Relaxed structures: P42/mnm MgF2(101) on Pnma BaCO3(100)

2 cells of MgF2(101) on 1 of BaCO3(100), with [10-1] along [010]; the film is strained by −2.8% and −3.1% in the plane and +2.4% along its normal. The learned potential PET-MAD placed the film on the substrate, for up to three pairs of terminations. DFT then relaxed up to 6 Å on each side of the interface, with the rest of the substrate held and the rest of the film rigid, and the same atoms of each slab alone.

The strained slab of P42/mnm MgF2(101) alone (64 F and 32 Mg atoms), relaxed in r2SCAN+rVV10:
96
Lattice="5.3228 0 0 0 8.9186 0 0 0 33.6" pbc="T T F"
F 3.053 0.123 6.943
F 0.391 0.782 6.944
F 3.053 4.583 6.944
F 0.392 5.24 6.944
Mg 1.957 1.448 7.745
Mg 4.619 3.914 7.744
Mg 1.957 5.908 7.744
Mg 4.618 8.375 7.744
F 3.582 2.388 8.444
F 0.919 2.973 8.445
F 3.581 6.848 8.444
F 0.918 7.433 8.444
F 4.685 0.168 9.571
F 2.023 0.735 9.571
F 4.684 4.628 9.571
F 2.022 5.195 9.571
Mg 3.616 1.584 10.309
Mg 0.955 3.778 10.309
Mg 3.616 6.044 10.309
Mg 0.955 8.237 10.309
F 5.19 2.412 11.107
F 2.528 2.95 11.107
F 5.19 6.871 11.107
F 2.529 7.41 11.107
F 0.982 0.187 12.117
F 3.644 0.715 12.117
F 0.982 4.646 12.117
F 3.644 5.174 12.117
Mg 5.213 1.566 12.916
Mg 2.552 3.796 12.916
Mg 5.213 6.025 12.916
Mg 2.552 8.255 12.916
F 1.439 2.448 13.721
F 4.103 2.913 13.722
F 1.439 6.907 13.721
F 4.103 7.372 13.722
F 2.616 0.219 14.698
F 5.279 0.685 14.7
F 2.616 4.678 14.698
F 5.279 5.144 14.7
Mg 1.505 1.566 15.504
Mg 4.166 3.796 15.504
Mg 1.505 6.025 15.504
Mg 4.166 8.255 15.504
F 3.054 2.448 16.308
F 0.395 2.913 16.31
F 3.054 6.907 16.308
F 0.395 7.372 16.31
F 4.231 0.219 17.286
F 1.571 0.685 17.288
F 4.231 4.678 17.286
F 1.571 5.144 17.288
Mg 3.12 1.566 18.092
Mg 0.459 3.796 18.091
Mg 3.12 6.025 18.092
Mg 0.459 8.255 18.091
F 4.668 2.448 18.896
F 2.009 2.913 18.898
F 4.668 6.907 18.896
F 2.009 7.372 18.898
F 0.523 0.219 19.874
F 3.186 0.685 19.875
F 0.523 4.678 19.874
F 3.186 5.144 19.875
Mg 4.735 1.566 20.68
Mg 2.073 3.796 20.679
Mg 4.735 6.025 20.68
Mg 2.073 8.255 20.679
F 0.96 2.448 21.484
F 3.624 2.913 21.485
F 0.96 6.907 21.484
F 3.624 7.372 21.485
F 2.11 0.201 22.476
F 4.769 0.702 22.477
F 2.11 4.66 22.476
F 4.769 5.162 22.477
Mg 1.008 1.548 23.278
Mg 3.669 3.812 23.28
Mg 1.008 6.007 23.278
Mg 3.669 8.272 23.28
F 2.585 2.415 24.024
F 5.246 2.944 24.025
F 2.585 6.874 24.024
F 5.246 7.403 24.025
F 3.705 0.167 25.143
F 1.045 0.731 25.142
F 3.705 4.627 25.143
F 1.045 5.19 25.142
Mg 2.657 1.685 25.844
Mg 5.32 3.672 25.843
Mg 2.657 6.144 25.844
Mg 5.32 8.132 25.843
F 4.207 2.368 26.663
F 1.549 2.995 26.663
F 4.207 6.827 26.663
F 1.549 7.454 26.663
